Relaxed surfaces of LaRbCO4 (P-6m2)

Miller indices refer to the conventional cell with roughly a = 5.4 Å, c = 4.7 Å. A slab's termination, or an adsorbate's site, needn't be the most stable one. Unless it was free, the lattice is the bulk crystal's, which may come from another functional.

A (10-10) slab (3 C, 3 La, 12 O and 3 Rb atoms), relaxed in r2SCAN with the first 7 atoms held:
21
Lattice="4.5547 0 0 0 5.3776 0 0 0 28.319" pbc="T T F"
La 0 2.689 12.607
O 2.277 2.689 12.607
O 0 0 12.872
C 0 0 14.16
O 0 1.115 14.803
O 0 4.263 14.803
Rb 2.277 2.689 15.712
O 2.277 0 7.993
La 0 0 8.074
O 0 2.689 8.21
C 0 2.689 9.482
O 0 1.575 10.146
O 0 3.803 10.146
Rb 2.277 0 11.079
La 0 0 17.264
O 2.277 0 17.373
O 0 2.689 17.526
C 0 2.689 18.83
O 0 1.562 19.446
O 0 3.816 19.446
Rb 2.277 0 20.2

A (11-20) slab (4 C, 4 La, 16 O and 4 Rb atoms), relaxed in r2SCAN:
28
Lattice="4.5547 0 0 0 9.3143 0 0 0 26.1958" pbc="T T F"
O 0 6.867 8.062
O 2.277 0.272 8.955
Rb 2.277 3.225 9.026
C 0 6.199 9.133
La 0 9.127 9.113
O 0 4.92 9.196
O 0 6.864 10.285
O 0 2.184 10.56
O 0 0.24 11.661
C 0 1.533 11.666
O 2.277 4.581 11.805
La 0 4.661 11.765
Rb 2.277 7.716 11.853
O 0 2.157 12.792
O 0 6.814 13.404
Rb 2.277 3.058 14.343
La 0 0.003 14.431
O 2.277 9.238 14.39
O 0 4.897 14.534
C 0 6.19 14.53
O 0 6.841 15.636
O 0 2.207 15.911
O 0 0.263 16.999
C 0 1.542 17.063
La 0 4.469 17.083
O 2.277 4.929 17.241
Rb 2.277 7.882 17.17
O 0 2.21 18.134

A (21-30) slab (6 C, 6 La, 24 O and 6 Rb atoms), relaxed in r2SCAN with the first 17 atoms held:
42
Lattice="4.5547 0 0 0 14.2278 0 0 0 26.8904" pbc="T T F"
O 0 7.535 11.47
Rb 2.277 13.212 11.513
O 0 2.875 11.9
La 0 10.163 12.1
O 2.277 10.163 12.1
C 0 7.114 12.687
O 0 5.85 12.93
O 0 12.617 13.231
Rb 2.277 4.065 13.273
O 0 7.957 13.66
La 0 1.016 13.86
O 2.277 1.016 13.86
C 0 12.195 14.447
O 0 10.931 14.69
O 0 3.47 14.991
Rb 2.277 9.146 15.034
O 0 13.038 15.42
O 0 11.634 8.048
O 2.277 0.025 8.694
La 0 14.081 8.668
C 0 11.182 9.223
O 0 9.927 9.52
O 0 2.504 9.704
Rb 2.277 8.344 9.671
O 2.277 5.348 10.231
O 0 12.033 10.236
La 0 4.981 10.459
C 0 2.041 10.89
O 0 0.785 11.141
La 0 6.074 15.622
O 2.277 6.075 15.666
C 0 3.042 16.226
O 0 1.775 16.428
Rb 2.277 0.092 16.723
O 0 8.554 16.664
O 0 3.903 17.175
La 0 10.995 17.311
O 2.277 11.475 17.385
C 0 8.138 17.926
O 0 6.875 18.129
Rb 2.277 5.211 18.466
O 0 9.019 18.834

A (0001) slab (6 C, 6 La, 24 O and 6 Rb atoms), relaxed in r2SCAN:
42
Lattice="5.3776 0 0 0 9.3143 0 0 0 29.5641" pbc="T T F"
Rb 0 5.665 7.507
O 2.689 5.016 8.011
La 2.689 4.604 9.996
C 0 3.037 10.137
O 0 4.323 10.082
O 1.111 2.387 10.16
O 4.267 2.387 10.16
O 1.565 7.183 10.157
O 3.812 7.183 10.157
C 2.689 7.811 10.157
O 2.689 9.105 10.162
La 0 0.018 10.361
O 0 0.049 12.404
Rb 0 6.138 12.405
Rb 2.689 1.64 12.473
O 2.689 4.693 12.561
La 2.689 4.687 14.68
O 1.116 2.489 14.808
O 4.262 2.489 14.808
C 0 3.132 14.812
O 0 4.421 14.812
O 1.573 7.146 14.756
O 3.805 7.146 14.756
C 2.689 7.789 14.752
O 2.689 9.078 14.753
La 0 0.029 14.884
O 0 0.036 17.003
Rb 0 6.297 17.091
Rb 2.689 1.481 17.159
O 2.689 4.706 17.16
La 2.689 4.675 19.203
O 1.124 2.526 19.408
O 4.254 2.526 19.408
C 0 3.153 19.407
O 0 4.448 19.402
O 1.578 7.044 19.404
O 3.8 7.044 19.404
C 2.689 7.694 19.427
O 2.689 8.981 19.483
La 0 9.261 19.568
O 0 0.359 21.553
Rb 2.689 1.007 22.057
